Relaxed surfaces of K2Sn2O3 (I213)

Miller indices refer to the conventional cell with roughly a = 8.3 Å. A slab's termination, or an adsorbate's site, needn't be the most stable one. Unless it was free, the lattice is the bulk crystal's, which may come from another functional.

A (211) slab (16 K, 24 O and 16 Sn atoms), relaxed in r2SCAN+rVV10 with the first 20 atoms held:
56
Lattice="7.1682 0 0 0 11.7056 0 0 0 29.103" pbc="T T F"
K 4.732 8.665 12.848
Sn 1.153 2.926 12.914
K 4.919 2.926 12.914
Sn 1.209 8.745 12.934
O 4.686 5.739 12.98
O 0.093 1.35 13.693
O 7.075 7.43 13.825
O 0.093 4.39 13.89
K 2.343 5.967 14.538
O 2.482 8.893 14.538
Sn 5.987 0.034 14.623
Sn 5.987 5.853 14.565
K 2.343 0 14.736
O 4.686 1.463 15.317
K 7.122 2.812 16.227
Sn 3.598 2.893 16.313
K 0.14 8.779 16.293
Sn 3.543 8.779 16.293
O 7.075 11.592 16.359
O 2.482 7.202 17.073
K 4.503 11.636 7.798
O 4.656 9.184 7.98
Sn 0.875 11.275 8.098
O 6.91 1.082 8.734
K 2.629 8.618 9.376
K 2.26 2.741 9.536
Sn 5.956 2.754 9.519
Sn 5.873 8.95 9.458
O 2.327 11.579 9.474
O 4.524 1.648 10.476
O 5.04 7.347 10.487
O 4.929 10.323 10.734
O 0.069 2.995 11.129
Sn 3.7 5.976 11.194
Sn 3.533 11.693 11.195
K 7.09 0.075 11.315
K 7.136 5.872 11.36
O 2.295 7.321 11.912
O 2.276 1.569 17.183
O 2.484 10.213 17.272
O 4.952 3.11 17.798
Sn 1.205 0.007 17.946
K 4.688 0.201 17.953
Sn 1.152 5.909 17.966
K 4.676 5.714 18.052
O 7.057 7.44 18.741
Sn 5.665 8.757 19.331
K 2.193 8.72 19.583
K 2.442 2.762 19.827
Sn 5.759 2.815 19.768
O 2.077 5.803 19.765
O 4.519 1.395 20.182
O 4.532 7.485 20.322
O 4.726 4.533 20.49
K 6.932 5.812 21.16
Sn 3.488 5.899 21.269

A (310) slab (32 K, 48 O and 32 Sn atoms), relaxed in r2SCAN+rVV10 with the first 38 atoms held:
112
Lattice="13.7261 0 0 4.9913 15.7839 0 0 0 26.0298" pbc="T T F"
Sn 6.87 4.313 11.082
Sn 9.366 12.205 11.082
O 8.783 3.733 11.554
O 11.279 11.625 11.554
O 2.447 5.568 11.706
O 4.943 13.46 11.706
O 9.934 7.71 11.859
O 12.43 15.602 11.859
Sn 11.833 7.084 12.33
Sn 14.328 14.976 12.33
Sn 10.585 3.189 12.376
O 11.376 5.084 12.411
K 4.869 7.056 12.412
Sn 13.081 11.081 12.376
O 13.871 12.976 12.411
K 7.365 14.948 12.412
K 3.817 3.218 12.463
K 6.312 11.11 12.463
O 6.288 4.691 13.015
O 8.783 12.583 13.015
O 13.581 0.046 13.618
K 7.463 2.065 13.567
K 8.808 5.811 13.618
O 16.076 7.938 13.618
K 9.958 9.957 13.567
K 11.304 13.703 13.618
Sn 0.631 1.946 13.7
Sn 1.908 5.933 13.654
Sn 3.127 9.838 13.7
Sn 4.403 13.825 13.654
O 2.544 1.366 14.171
O 5.04 9.258 14.171
O 9.934 3.201 14.324
O 12.43 11.093 14.324
O 3.695 5.342 14.476
O 6.191 13.234 14.476
Sn 5.594 4.717 14.948
Sn 8.089 12.609 14.948
Sn 13.298 3.191 7.646
Sn 15.005 10.895 7.749
O 2.727 1.586 8.079
K 8.659 15 8.266
K 5.012 2.461 8.387
O 12.416 4.784 8.536
K 6.385 6.702 8.544
Sn 13.157 6.708 8.46
K 7.641 10.435 8.536
Sn 15.608 14.529 8.455
O 14.684 12.608 8.626
Sn 4.205 9.304 9.046
O 14.995 6.172 9.1
O 17.392 13.89 9.111
O 6.048 0.09 9.168
O 8.49 8.01 9.15
O 16.098 10.074 9.255
O 13.634 2.255 9.357
Sn 3.057 5.583 9.741
Sn 5.531 13.453 9.73
K 8.426 1.365 9.775
Sn 1.831 1.53 9.807
K 10.127 5.641 9.815
K 10.964 9.278 9.81
K 12.492 13.638 9.835
O 3.952 7.531 9.893
O 6.413 15.27 9.869
O 14.942 15.017 10.347
O 12.476 7.138 10.392
K 12.551 0.313 10.93
O 6.081 2.458 10.976
K 13.665 4.404 10.982
K 15.051 8.202 11.003
O 8.575 10.315 11.013
K 16.152 12.329 10.972
Sn 5.59 0.409 11.071
Sn 8.097 8.287 11.092
Sn 6.891 8.678 14.921
Sn 4.378 0.78 14.975
K 12.378 4.669 15.021
O 7.655 10.607 15.014
K 11.344 0.807 15.057
O 5.164 2.746 15.063
K 13.809 8.713 15.057
K 14.853 12.644 15.109
O 16.377 10.239 15.647
O 13.86 2.346 15.673
O 9.836 5.671 16.139
K 3.825 7.675 16.16
K 5.099 11.159 16.209
O 12.27 13.42 16.157
Sn 13.092 15.341 16.239
K 6.249 15.588 16.248
K 2.621 3.186 16.261
Sn 9.442 3.555 16.287
Sn 11.945 11.431 16.301
O 15.079 14.834 16.697
O 12.607 6.829 16.763
O 3.799 0.792 16.872
O 11.23 2.999 16.942
O 6.422 8.657 16.865
O 13.734 10.718 16.906
Sn 10.663 7.256 16.985
O 15.212 8.111 17.382
O 12.557 0.392 17.518
K 7.392 6.377 17.478
K 8.49 10.162 17.491
Sn 13.058 2.397 17.585
Sn 15.55 10.206 17.557
K 6.021 2.138 17.656
K 10.24 14.486 17.756
O 7.369 0.101 17.957
Sn 13.991 6.845 18.246
Sn 15.901 15.418 18.405
